Relaxed structures from a DFT study of N on C's site at the Si core of the basal 30° Shockley partial in SiC (P63mc)

They can include metastable forms and reference structures, such as a clean host or a free molecule. Learned potentials proposed many of the starting structures, and made any amorphous part.

The defect in the dipole's cell (C447NSi448, net moment 1 μB), relaxed in r2SCAN:
896
Lattice="19.1785 -20.1684 -0.681 18.2296 20.1684 0.7312 0 0 12.3107" pbc="T T T"
Si 11.869 0.265 0.047
Si 20.817 -2.2 0.134
C 15.396 -0.33 0.088
C 17.267 -17.956 0.189
Si 20.834 -17.331 0.193
C 20.888 -15.441 0.248
C 20.897 -5.352 0.243
Si 19.105 -4.729 0.23
C 19.053 -2.833 0.16
C 24.436 -2.791 0.185
Si 15.491 -2.219 0.194
Si 26.214 -2.138 0.197
C 15.552 -15.434 0.287
Si 19.115 -14.81 0.26
C 19.143 -12.912 0.294
C 24.503 -12.925 0.316
Si 15.589 -12.289 0.329
Si 20.927 -12.29 0.294
C 15.593 -10.404 0.328
C 20.933 -10.397 0.304
Si 17.37 -9.772 0.304
Si 22.714 -9.762 0.324
C 17.362 -7.879 0.286
C 22.707 -7.859 0.318
Si 15.582 -7.262 0.3
Si 20.918 -7.244 0.285
C 15.562 -5.376 0.273
Si 13.782 -4.756 0.313
Si 24.475 -4.694 0.278
C 13.742 -2.863 0.276
Si 10.249 -2.317 0.337
C 13.807 -12.904 0.369
C 10.257 -10.393 0.43
C 26.289 -10.402 0.384
Si 12.038 -9.775 0.379
C 12.033 -7.894 0.358
Si 10.253 -7.285 0.419
Si 26.285 -7.212 0.391
C 10.249 -5.414 0.422
C 26.281 -5.297 0.358
Si 28.071 -9.768 0.451
C 28.067 -7.854 0.476
Si 8.478 -4.784 0.496
Si 29.894 -4.696 0.539
C 8.486 -2.906 0.535
C 31.671 -5.348 0.595
C 29.935 -2.792 0.596
Si 4.997 -2.22 0.649
Si 8.665 0.249 0.591
C 3.218 -2.844 0.664
Si 31.753 -2.191 0.686
C 5.072 -0.327 0.746
C 31.875 -0.296 0.833
Si 3.323 0.315 0.774
Si 35.42 0.325 0.834
Si 30.145 0.344 0.91
C 3.424 2.204 0.871
Si 7.049 2.788 0.936
C 8.848 2.116 0.988
C 30.178 2.242 1.011
Si 33.741 2.847 0.959
C 7.091 4.686 0.995
Si 5.303 5.338 0.964
Si 7.112 7.86 1.041
Si 10.698 5.297 1.122
Si 32.023 5.375 1.073
C 10.691 7.212 1.124
Si 28.489 2.979 1.172
C 28.481 4.815 1.157
C 26.709 7.295 1.236
Si 12.473 7.853 1.206
Si 28.489 7.905 1.177
C 12.465 9.754 1.216
Si 24.927 10.4 1.23
C 24.929 12.279 1.224
Si 12.472 12.924 1.247
C 25.014 2.254 1.314
C 12.498 4.684 1.259
C 23.185 4.752 1.326
Si 16.077 5.35 1.329
Si 21.403 5.373 1.345
Si 26.708 5.424 1.251
C 16.054 7.246 1.284
C 21.386 7.264 1.312
Si 17.828 7.876 1.306
Si 23.155 7.896 1.288
C 17.819 9.765 1.293
C 23.15 9.774 1.267
Si 14.249 10.39 1.261
Si 19.596 10.4 1.293
C 14.252 12.292 1.281
C 19.603 12.292 1.3
Si 17.827 12.916 1.308
Si 23.158 12.909 1.27
C 17.852 14.805 1.338
C 23.173 14.791 1.3
Si 16.081 15.439 1.337
Si 21.409 15.432 1.336
Si 25.07 0.353 1.441
C 14.342 2.19 1.423
C 19.709 2.216 1.429
Si 12.524 2.786 1.354
Si 17.918 2.837 1.428
Si 23.223 2.869 1.373
C 17.867 4.726 1.36
C 16.13 17.334 1.397
Si 17.921 17.966 1.414
C 23.344 -0.295 1.527
Si 19.806 0.321 1.536
C 18 19.86 1.492
C 18.06 -0.321 1.576
Si 14.452 0.298 1.601
C 19.929 -17.958 1.717
Si 18.165 -17.328 1.736
C 16.394 -2.846 1.733
C 21.732 -2.821 1.696
Si 18.15 -2.21 1.687
Si 23.501 -2.181 1.691
C 12.664 -0.352 1.694
C 18.216 -15.438 1.793
Si 16.448 -14.807 1.826
Si 21.792 -14.816 1.797
C 21.821 -12.915 1.831
Si 18.254 -12.291 1.838
C 18.261 -10.401 1.842
Si 20.04 -9.768 1.84
C 14.694 -7.882 1.848
C 20.031 -7.871 1.825
Si 18.248 -7.253 1.817
C 18.226 -5.364 1.781
C 23.583 -5.331 1.819
Si 16.441 -4.74 1.794
Si 21.782 -4.718 1.776
C 27.206 -2.718 1.814
Si 12.828 -2.234 1.808
C 16.473 -12.913 1.859
Si 12.926 -12.277 1.918
Si 23.607 -12.294 1.852
C 12.927 -10.4 1.909
C 23.611 -10.395 1.869
Si 14.703 -9.773 1.869
Si 25.394 -9.76 1.914
C 25.388 -7.846 1.919
Si 12.913 -7.267 1.885
Si 23.598 -7.23 1.861
C 12.894 -5.38 1.868
Si 11.113 -4.758 1.944
Si 27.191 -4.656 1.902
Si 9.365 -9.775 1.978
C 9.362 -7.9 1.963
Si 7.589 -7.276 2.023
Si 28.966 -7.224 2.032
C 7.597 -5.401 2.046
C 28.976 -5.315 2.048
C 11.067 -2.832 1.951
Si 5.837 -4.749 2.105
Si 7.664 -2.258 2.117
Si 29.051 -2.16 2.143
Si 32.581 -4.722 2.158
C 5.875 -2.856 2.162
C 32.629 -2.824 2.224
Si 2.346 -2.206 2.214
C 7.826 -0.367 2.194
Si 34.431 -2.199 2.263
C 2.418 -0.313 2.29
Si 0.665 0.322 2.313
Si 6.023 0.289 2.275
C 34.516 -0.305 2.362
Si 32.76 0.332 2.4
Si 27.637 0.558 2.359
C 6.125 2.176 2.442
Si 4.342 2.821 2.427
C 29.268 -0.289 2.451
C 32.834 2.22 2.489
C 4.395 4.714 2.487
Si 9.78 2.728 2.618
Si 31.086 2.864 2.569
C 9.792 4.646 2.625
C 31.122 4.75 2.615
Si 8 5.309 2.559
C 8.009 7.223 2.586
C 27.613 2.376 2.704
Si 29.372 5.413 2.7
C 29.375 7.289 2.705
Si 9.793 7.849 2.653
C 9.788 9.756 2.679
Si 11.57 10.393 2.745
Si 25.846 2.926 2.837
C 25.825 4.793 2.804
Si 13.395 5.329 2.8
C 13.376 7.231 2.761
C 24.043 7.282 2.825
Si 15.155 7.866 2.811
Si 20.494 7.885 2.848
Si 25.817 7.905 2.783
C 15.144 9.759 2.807
C 20.486 9.77 2.831
C 25.816 9.776 2.761
Si 16.925 10.395 2.829
Si 22.262 10.403 2.811
C 11.569 12.301 2.771
C 16.931 12.291 2.842
C 22.268 12.29 2.812
Si 15.152 12.916 2.83
Si 20.495 12.916 2.839
C 11.608 2.136 2.896
C 22.362 2.23 2.931
C 15.192 4.713 2.868
C 20.528 4.736 2.896
Si 18.745 5.361 2.892
Si 24.051 5.4 2.851
C 18.722 7.255 2.851
C 15.177 14.808 2.86
C 20.516 14.801 2.869
Si 18.748 15.437 2.886
C 18.793 17.33 2.943
C 26.057 -0.242 2.986
Si 22.445 0.336 3.049
C 17.04 2.206 2.976
Si 15.239 2.824 2.95
Si 20.577 2.849 2.954
C 15.405 -0.334 3.132
C 20.701 -0.311 3.094
Si 17.15 0.31 3.089
C 19.051 -2.833 3.24
Si 20.814 -2.199 3.214
C 17.264 -17.956 3.264
Si 20.835 -17.332 3.268
C 20.888 -15.441 3.326
Si 19.114 -14.81 3.338
C 15.563 -5.376 3.347
C 20.896 -5.352 3.322
Si 19.104 -4.729 3.309
C 13.743 -2.867 3.333
C 24.45 -2.784 3.262
Si 15.492 -2.223 3.259
Si 26.237 -2.12 3.281
Si 11.792 0.255 3.295
C 15.551 -15.434 3.363
C 13.807 -12.905 3.447
C 19.143 -12.913 3.372
C 24.501 -12.922 3.393
Si 15.588 -12.29 3.405
Si 20.927 -12.29 3.371
C 15.593 -10.404 3.402
C 20.933 -10.397 3.381
Si 17.37 -9.773 3.381
Si 22.714 -9.763 3.402
C 12.033 -7.894 3.435
C 17.362 -7.879 3.362
C 22.706 -7.861 3.395
Si 15.583 -7.262 3.377
Si 20.918 -7.245 3.363
C 26.283 -5.298 3.433
Si 13.783 -4.758 3.385
Si 24.48 -4.69 3.356
C 10.257 -10.392 3.508
C 26.289 -10.402 3.462
Si 12.038 -9.775 3.455
Si 28.071 -9.768 3.528
Si 10.253 -7.287 3.487
Si 26.285 -7.212 3.468
C 10.248 -5.417 3.493
C 28.067 -7.854 3.553
Si 8.476 -4.79 3.585
Si 29.894 -4.7 3.624
C 8.474 -2.917 3.646
Si 10.228 -2.316 3.598
C 31.672 -5.35 3.673
C 3.219 -2.844 3.736
C 29.934 -2.802 3.69
Si 4.998 -2.22 3.718
Si 31.749 -2.187 3.772
C 5.081 -0.326 3.79
Si 3.327 0.314 3.832
Si 8.592 0.263 3.84
C 31.856 -0.293 3.931
Si 35.421 0.324 3.912
C 3.427 2.203 3.945
Si 30.103 0.353 4.007
Si 7.035 2.804 4.021
Si 33.736 2.848 4.036
Si 5.3 5.343 4.042
C 8.812 2.139 4.084
C 30.199 2.24 4.11
C 7.083 4.696 4.074
Si 7.112 7.86 4.119
C 10.218 -0.506 4.159
Si 28.478 2.933 4.238
C 28.483 4.803 4.249
Si 10.7 5.297 4.196
Si 32.021 5.373 4.15
C 10.692 7.212 4.201
C 12.504 4.689 4.33
Si 26.711 5.418 4.327
C 26.709 7.294 4.314
Si 12.473 7.852 4.284
Si 28.488 7.904 4.255
C 12.465 9.754 4.293
C 23.15 9.776 4.345
Si 14.249 10.39 4.339
Si 24.927 10.401 4.307
C 24.929 12.281 4.301
Si 12.472 12.923 4.325
Si 23.158 12.91 4.346
C 24.997 2.262 4.393
Si 12.537 2.796 4.425
C 17.865 4.725 4.438
C 23.181 4.754 4.403
Si 16.076 5.348 4.407
Si 21.403 5.374 4.423
C 16.053 7.245 4.362
C 21.384 7.265 4.389
Si 17.828 7.876 4.383
Si 23.153 7.898 4.365
C 17.818 9.765 4.371
Si 19.596 10.4 4.371
C 14.253 12.291 4.359
C 19.603 12.292 4.378
Si 17.827 12.916 4.386
C 17.852 14.805 4.416
C 23.174 14.792 4.373
Si 16.081 15.439 4.414
Si 21.409 15.433 4.411
Si 25.111 0.371 4.499
C 14.359 2.191 4.495
C 19.707 2.215 4.508
Si 17.916 2.835 4.506
Si 23.222 2.868 4.451
C 16.131 17.334 4.474
Si 17.921 17.966 4.492
C 23.364 -0.288 4.587
Si 19.797 0.32 4.615
C 18 19.86 4.571
C 18.042 -0.32 4.656
Si 14.537 0.297 4.663
C 19.931 -17.959 4.794
Si 18.164 -17.329 4.814
C 16.384 -2.843 4.812
C 21.735 -2.819 4.77
Si 18.143 -2.209 4.765
Si 23.505 -2.175 4.763
C 12.848 -0.367 4.751
C 18.215 -15.439 4.871
Si 16.447 -14.808 4.903
Si 21.789 -14.812 4.875
C 16.472 -12.913 4.937
C 21.819 -12.913 4.909
Si 18.254 -12.291 4.916
Si 23.607 -12.294 4.93
C 18.26 -10.401 4.919
C 23.611 -10.395 4.948
Si 14.708 -9.778 4.947
Si 20.039 -9.768 4.917
C 14.705 -7.894 4.926
C 20.03 -7.871 4.903
Si 18.246 -7.253 4.895
Si 23.598 -7.231 4.937
C 12.928 -5.42 4.945
C 18.222 -5.364 4.859
C 23.583 -5.333 4.893
Si 16.436 -4.738 4.872
Si 21.784 -4.717 4.852
C 27.197 -2.731 4.895
Si 12.874 -2.261 4.882
Si 12.927 -12.276 4.996
C 12.929 -10.398 4.987
Si 25.394 -9.76 4.991
C 9.365 -7.893 5.042
C 25.389 -7.846 4.997
Si 12.93 -7.287 4.962
Si 11.154 -4.838 5.019
Si 27.189 -4.66 4.981
C 11.168 -3.009 5.02
Si 9.367 -9.772 5.056
Si 7.588 -7.278 5.103
Si 28.965 -7.226 5.11
C 7.59 -5.406 5.126
C 28.973 -5.321 5.128
Si 5.828 -4.755 5.183
Si 32.583 -4.724 5.235
C 5.842 -2.87 5.242
Si 7.601 -2.25 5.198
Si 29.022 -2.149 5.221
C 32.635 -2.828 5.3
Si 2.353 -2.207 5.291
Si 34.433 -2.199 5.34
C 7.614 -0.357 5.294
C 2.436 -0.312 5.367
C 34.524 -0.306 5.437
Si 0.672 0.321 5.39
Si 5.927 0.305 5.366
C 29.157 -0.262 5.515
Si 32.773 0.333 5.469
C 6.101 2.189 5.522
Si 4.332 2.832 5.507
C 32.844 2.22 5.572
Si 31.097 2.863 5.642
C 4.389 4.722 5.565
Si 8.002 5.31 5.636
Si 9.799 2.741 5.686
C 9.798 4.654 5.702
C 31.125 4.75 5.695
C 8.009 7.223 5.663
Si 9.793 7.849 5.731
C 27.587 2.372 5.786
Si 29.374 5.418 5.77
C 13.375 7.229 5.84
C 29.378 7.293 5.784
C 9.788 9.756 5.757
C 25.817 9.778 5.839
Si 11.57 10.392 5.823
C 11.569 12.3 5.849
C 10.244 -0.515 5.9
Si 25.836 2.931 5.905
C 15.191 4.713 5.949
C 25.82 4.798 5.882
Si 13.393 5.326 5.881
Si 24.049 5.402 5.926
C 18.722 7.255 5.929
C 24.042 7.284 5.902
Si 15.154 7.865 5.889
Si 20.493 7.885 5.926
Si 25.817 7.905 5.858
C 15.144 9.758 5.884
C 20.487 9.77 5.909
Si 16.925 10.394 5.907
Si 22.262 10.404 5.889
C 16.932 12.29 5.92
C 22.269 12.292 5.889
Si 15.153 12.915 5.907
Si 20.495 12.916 5.917
C 15.178 14.807 5.938
C 20.517 14.802 5.947
C 25.947 -0.285 6.045
C 11.639 2.154 5.955
C 22.361 2.23 6.01
Si 15.236 2.823 6.031
Si 20.578 2.848 6.032
C 20.529 4.736 5.973
Si 18.746 5.361 5.969
Si 18.749 15.438 5.964
C 18.796 17.331 6.021
Si 22.456 0.335 6.115
Si 27.588 0.552 6.144
C 17.038 2.206 6.059
C 15.396 -0.33 6.243
C 20.708 -0.311 6.166
Si 11.869 0.265 6.202
Si 17.146 0.311 6.188
C 17.267 -17.956 6.345
Si 20.833 -17.331 6.348
C 19.052 -2.834 6.315
C 24.431 -2.8 6.34
Si 15.491 -2.219 6.349
Si 20.817 -2.2 6.289
C 15.551 -15.435 6.443
C 20.888 -15.441 6.403
Si 19.114 -14.81 6.415
C 19.143 -12.913 6.449
Si 20.927 -12.29 6.449
C 17.362 -7.879 6.441
Si 20.918 -7.245 6.44
C 15.562 -5.376 6.428
C 20.897 -5.353 6.398
Si 19.105 -4.729 6.385
Si 24.473 -4.698 6.433
C 13.742 -2.863 6.432
Si 26.207 -2.14 6.351
C 13.806 -12.905 6.525
C 24.503 -12.925 6.471
Si 15.588 -12.29 6.485
C 15.593 -10.404 6.483
C 20.933 -10.397 6.459
C 26.289 -10.402 6.54
Si 12.038 -9.776 6.534
Si 17.37 -9.773 6.459
Si 22.714 -9.763 6.479
C 12.033 -7.894 6.513
C 22.706 -7.86 6.473
Si 15.582 -7.262 6.455
Si 26.285 -7.213 6.547
C 26.28 -5.299 6.513
Si 13.782 -4.756 6.468
Si 10.249 -2.318 6.492
C 10.258 -10.394 6.587
Si 28.071 -9.768 6.606
C 28.067 -7.855 6.631
Si 10.253 -7.286 6.574
C 10.249 -5.414 6.578
Si 8.479 -4.784 6.651
Si 29.896 -4.7 6.696
C 8.486 -2.906 6.69
Si 8.665 0.249 6.746
C 31.673 -5.35 6.75
C 3.218 -2.844 6.819
C 29.939 -2.802 6.756
Si 4.997 -2.22 6.804
Si 31.754 -2.192 6.842
C 5.072 -0.327 6.902
Si 3.323 0.315 6.929
C 31.878 -0.298 6.99
Si 35.419 0.324 6.99
C 3.424 2.204 7.025
Si 30.145 0.344 7.063
C 8.848 2.116 7.143
Si 7.049 2.788 7.091
Si 33.739 2.846 7.115
Si 5.303 5.338 7.119
C 30.198 2.24 7.184
C 7.091 4.686 7.15
Si 32.02 5.373 7.228
Si 7.112 7.86 7.197
Si 28.483 2.969 7.306
C 28.487 4.822 7.326
Si 10.698 5.297 7.277
C 10.691 7.212 7.28
Si 28.489 7.902 7.333
C 12.498 4.684 7.414
Si 26.71 5.421 7.399
C 16.054 7.246 7.44
C 26.708 7.296 7.392
Si 12.473 7.853 7.362
Si 23.153 7.898 7.442
C 12.465 9.754 7.371
C 17.819 9.765 7.448
C 23.15 9.776 7.423
Si 14.249 10.39 7.417
Si 19.597 10.4 7.449
Si 24.926 10.4 7.385
C 14.253 12.291 7.436
C 24.929 12.28 7.38
Si 12.473 12.923 7.402
Si 23.158 12.909 7.426
C 24.999 2.251 7.475
Si 12.524 2.786 7.509
Si 23.223 2.866 7.529
C 17.867 4.726 7.516
C 23.182 4.752 7.481
Si 16.078 5.35 7.484
Si 21.403 5.373 7.501
C 21.385 7.264 7.467
Si 17.828 7.876 7.461
C 19.603 12.292 7.455
Si 17.827 12.916 7.463
C 17.852 14.805 7.493
C 23.173 14.791 7.456
Si 16.081 15.439 7.492
Si 21.409 15.432 7.491
Si 25.071 0.35 7.59
C 14.342 2.19 7.578
C 19.711 2.216 7.587
Si 17.919 2.837 7.584
C 16.13 17.334 7.553
Si 17.921 17.966 7.57
C 18 19.86 7.647
C 18.061 -0.322 7.731
C 23.342 -0.298 7.682
Si 19.807 0.32 7.691
Si 18.15 -2.21 7.842
Si 23.499 -2.184 7.844
C 12.664 -0.352 7.85
Si 14.452 0.298 7.756
C 19.93 -17.958 7.872
Si 18.165 -17.328 7.892
C 18.216 -15.439 7.949
C 18.226 -5.364 7.937
Si 16.441 -4.74 7.949
Si 21.781 -4.719 7.931
C 16.395 -2.846 7.888
C 21.73 -2.822 7.851
Si 16.448 -14.807 7.981
Si 21.792 -14.816 7.952
C 16.473 -12.913 8.015
C 21.821 -12.915 7.986
Si 18.254 -12.291 7.993
Si 23.607 -12.294 8.007
C 18.261 -10.401 7.997
C 23.61 -10.395 8.025
Si 14.703 -9.773 8.025
Si 20.04 -9.768 7.995
C 14.694 -7.882 8.004
C 20.031 -7.871 7.981
Si 12.913 -7.267 8.04
Si 18.248 -7.253 7.973
Si 23.597 -7.231 8.016
C 12.894 -5.38 8.023
C 23.582 -5.334 7.974
C 27.206 -2.721 7.969
Si 12.828 -2.234 7.963
Si 12.927 -12.278 8.075
C 12.927 -10.401 8.065
Si 9.365 -9.775 8.133
Si 25.394 -9.76 8.069
C 9.362 -7.9 8.119
C 25.388 -7.847 8.075
Si 11.113 -4.758 8.1
Si 27.191 -4.657 8.057
C 11.067 -2.832 8.106
Si 7.589 -7.276 8.179
Si 28.966 -7.225 8.188
C 7.597 -5.401 8.201
C 28.975 -5.317 8.205
Si 5.837 -4.749 8.26
Si 32.581 -4.723 8.313
C 5.875 -2.856 8.318
Si 7.664 -2.258 8.272
Si 29.051 -2.162 8.295
C 7.826 -0.367 8.35
C 32.63 -2.825 8.381
Si 2.346 -2.206 8.369
Si 34.431 -2.199 8.419
C 2.418 -0.313 8.446
Si 6.023 0.289 8.43
C 34.517 -0.305 8.518
Si 0.665 0.322 8.468
Si 27.632 0.539 8.503
C 29.272 -0.294 8.608
Si 32.762 0.331 8.554
C 6.125 2.176 8.597
Si 4.342 2.821 8.582
C 4.395 4.714 8.642
C 32.84 2.219 8.653
Si 31.092 2.864 8.721
Si 8 5.309 8.714
C 8.009 7.223 8.741
Si 9.78 2.728 8.773
C 9.792 4.646 8.78
C 31.124 4.749 8.775
Si 9.793 7.849 8.809
C 9.788 9.756 8.835
C 27.611 2.356 8.888
Si 29.373 5.409 8.853
C 13.376 7.231 8.916
C 29.375 7.286 8.868
Si 25.818 7.904 8.935
C 25.816 9.776 8.917
Si 11.57 10.392 8.9
C 11.569 12.301 8.926
Si 25.848 2.921 8.979
C 15.192 4.713 9.024
C 25.826 4.79 8.957
Si 13.395 5.329 8.955
Si 18.746 5.361 9.048
Si 24.053 5.398 9.002
C 18.723 7.254 9.007
C 24.044 7.281 8.979
Si 15.155 7.866 8.967
Si 20.494 7.885 9.004
C 15.144 9.759 8.962
C 20.487 9.77 8.987
Si 16.926 10.395 8.985
Si 22.262 10.403 8.967
C 16.932 12.291 8.997
C 22.268 12.29 8.968
Si 15.153 12.916 8.985
Si 20.495 12.916 8.995
C 15.177 14.808 9.016
C 20.516 14.801 9.025
Si 18.748 15.437 9.042
C 26.051 -0.252 9.144
C 11.608 2.136 9.051
C 17.04 2.206 9.132
C 22.366 2.229 9.092
Si 15.239 2.824 9.106
Si 20.58 2.848 9.112
C 20.53 4.735 9.052
C 18.793 17.33 9.098
C 20.701 -0.311 9.25
Si 17.15 0.31 9.245
Si 22.446 0.334 9.202
C 15.405 -0.335 9.288
C 17.268 -17.956 9.421
Si 20.835 -17.332 9.423
C 19.051 -2.834 9.396
C 24.447 -2.788 9.416
Si 15.492 -2.223 9.414
Si 20.814 -2.2 9.369
Si 26.233 -2.123 9.432
C 15.554 -15.433 9.519
C 20.889 -15.441 9.481
Si 19.115 -14.81 9.493
C 19.143 -12.913 9.527
C 24.501 -12.922 9.548
Si 20.927 -12.29 9.526
C 20.933 -10.397 9.537
Si 17.37 -9.773 9.536
C 17.362 -7.879 9.517
Si 15.583 -7.262 9.533
Si 20.918 -7.245 9.518
C 15.563 -5.376 9.502
C 20.896 -5.353 9.478
Si 13.783 -4.758 9.54
Si 19.104 -4.729 9.464
Si 24.478 -4.692 9.51
C 13.743 -2.867 9.489
Si 11.792 0.255 9.451
C 13.808 -12.905 9.603
Si 15.589 -12.289 9.561
C 15.593 -10.404 9.558
C 26.289 -10.402 9.617
Si 12.038 -9.775 9.61
Si 22.714 -9.763 9.558
C 12.033 -7.894 9.591
C 22.706 -7.861 9.551
Si 10.253 -7.287 9.642
Si 26.285 -7.212 9.623
C 10.248 -5.417 9.648
C 26.282 -5.298 9.589
C 10.257 -10.392 9.664
Si 28.071 -9.768 9.683
C 28.067 -7.854 9.708
Si 8.476 -4.79 9.74
C 31.671 -5.349 9.829
Si 29.893 -4.7 9.779
C 8.474 -2.917 9.801
C 29.933 -2.799 9.847
Si 10.228 -2.316 9.753
C 3.219 -2.844 9.891
Si 4.998 -2.22 9.874
Si 31.749 -2.187 9.927
C 5.081 -0.326 9.945
Si 3.327 0.314 9.987
Si 8.592 0.263 9.995
C 31.856 -0.293 10.088
Si 35.422 0.324 10.067
C 3.427 2.203 10.1
Si 30.106 0.351 10.153
C 8.812 2.139 10.239
Si 7.035 2.804 10.176
Si 33.741 2.848 10.193
C 7.083 4.696 10.23
Si 5.3 5.343 10.197
C 10.218 -0.506 10.314
C 30.194 2.238 10.277
Si 32.025 5.374 10.305
Si 7.112 7.86 10.274
Si 28.491 2.934 10.371
C 28.476 4.786 10.419
Si 10.7 5.297 10.352
C 10.692 7.212 10.356
Si 12.473 7.852 10.439
Si 28.489 7.906 10.411
C 12.465 9.754 10.449
C 12.504 4.689 10.485
Si 26.71 5.417 10.475
C 16.053 7.245 10.518
C 21.386 7.264 10.545
C 26.711 7.291 10.47
Si 17.828 7.876 10.539
Si 23.155 7.896 10.52
C 17.818 9.765 10.526
C 23.151 9.774 10.501
Si 14.249 10.39 10.494
Si 19.596 10.399 10.527
Si 24.927 10.4 10.462
C 14.253 12.291 10.514
C 19.603 12.292 10.533
C 24.929 12.281 10.456
Si 12.472 12.923 10.48
Si 17.827 12.916 10.541
Si 23.158 12.91 10.501
C 23.174 14.792 10.529
Si 25.111 0.363 10.646
C 25.023 2.259 10.556
Si 12.537 2.796 10.58
Si 23.228 2.868 10.609
C 17.866 4.725 10.594
C 23.186 4.752 10.559
Si 16.076 5.348 10.562
Si 21.405 5.373 10.578
C 17.852 14.805 10.572
Si 16.081 15.439 10.57
Si 21.409 15.433 10.567
C 16.131 17.334 10.63
Si 17.922 17.966 10.648
C 23.365 -0.288 10.744
C 14.359 2.191 10.65
C 19.707 2.215 10.664
Si 17.916 2.835 10.662
C 18.001 19.859 10.727
C 18.043 -0.32 10.812
Si 14.537 0.297 10.818
Si 19.797 0.32 10.771
C 19.932 -17.959 10.95
C 21.735 -2.819 10.926
Si 18.143 -2.209 10.921
Si 23.505 -2.175 10.916
C 12.848 -0.367 10.906
Si 18.166 -17.329 10.969
C 18.217 -15.439 11.026
Si 21.789 -14.812 11.031
C 18.222 -5.363 11.015
C 23.584 -5.332 11.05
Si 16.436 -4.738 11.027
Si 21.784 -4.717 11.008
C 16.384 -2.843 10.967
C 27.194 -2.728 11.049
Si 12.874 -2.261 11.037
Si 16.449 -14.807 11.059
C 16.473 -12.912 11.093
C 21.819 -12.913 11.064
Si 18.254 -12.29 11.071
Si 23.607 -12.294 11.086
C 12.928 -10.398 11.142
C 18.26 -10.401 11.075
C 23.611 -10.395 11.103
Si 14.709 -9.778 11.102
Si 20.039 -9.768 11.073
Si 25.394 -9.76 11.147
C 14.705 -7.894 11.081
C 20.03 -7.871 11.059
Si 12.93 -7.287 11.118
Si 18.246 -7.253 11.051
Si 23.598 -7.23 11.093
C 12.928 -5.42 11.101
Si 27.188 -4.66 11.136
Si 12.929 -12.275 11.151
Si 9.367 -9.771 11.211
C 9.365 -7.892 11.197
C 25.389 -7.846 11.152
Si 11.154 -4.838 11.174
C 11.168 -3.009 11.176
Si 7.588 -7.277 11.258
Si 28.965 -7.226 11.266
C 7.59 -5.406 11.281
C 28.972 -5.319 11.283
Si 5.828 -4.755 11.338
Si 32.583 -4.723 11.39
C 5.842 -2.87 11.397
Si 2.353 -2.207 11.447
Si 7.601 -2.25 11.354
Si 29.014 -2.146 11.371
C 7.614 -0.357 11.45
C 32.635 -2.827 11.456
Si 34.434 -2.199 11.495
C 2.436 -0.312 11.522
Si 0.673 0.321 11.545
Si 5.927 0.305 11.522
C 34.524 -0.305 11.592
Si 32.774 0.334 11.624
C 29.144 -0.239 11.665
C 6.101 2.189 11.678
C 32.845 2.221 11.727
Si 4.332 2.832 11.662
C 4.389 4.722 11.72
Si 9.799 2.741 11.841
Si 31.103 2.868 11.795
C 31.127 4.752 11.85
Si 8.002 5.31 11.791
C 8.009 7.223 11.819
C 9.798 4.654 11.857
Si 29.379 5.421 11.925
C 29.378 7.292 11.938
Si 9.793 7.849 11.886
C 9.788 9.756 11.912
N 27.583 2.376 11.955
C 25.836 4.782 12.038
Si 13.393 5.326 12.036
C 13.375 7.229 11.995
Si 15.154 7.865 12.045
Si 25.819 7.905 12.013
C 15.144 9.759 12.04
C 25.817 9.777 11.994
Si 11.57 10.392 11.978
Si 22.262 10.403 12.044
C 11.569 12.301 12.004
C 22.269 12.291 12.045
C 10.244 -0.515 12.055
C 11.639 2.154 12.11
Si 25.819 2.933 12.064
C 15.191 4.713 12.104
C 20.53 4.735 12.129
Si 18.746 5.361 12.124
Si 24.051 5.395 12.082
C 18.723 7.255 12.084
C 24.048 7.277 12.058
Si 20.494 7.885 12.081
C 20.487 9.77 12.064
Si 16.925 10.394 12.062
C 16.931 12.291 12.075
Si 15.153 12.915 12.063
Si 20.495 12.916 12.072
C 15.178 14.807 12.093
C 20.518 14.802 12.102
Si 18.75 15.438 12.119
C 25.955 -0.263 12.199
C 17.037 2.206 12.214
C 22.365 2.23 12.165
Si 15.236 2.823 12.186
Si 20.578 2.848 12.187
C 18.797 17.331 12.176
C 20.709 -0.311 12.322
Si 17.145 0.311 12.343
Si 22.456 0.335 12.27
Si 27.594 0.55 12.317
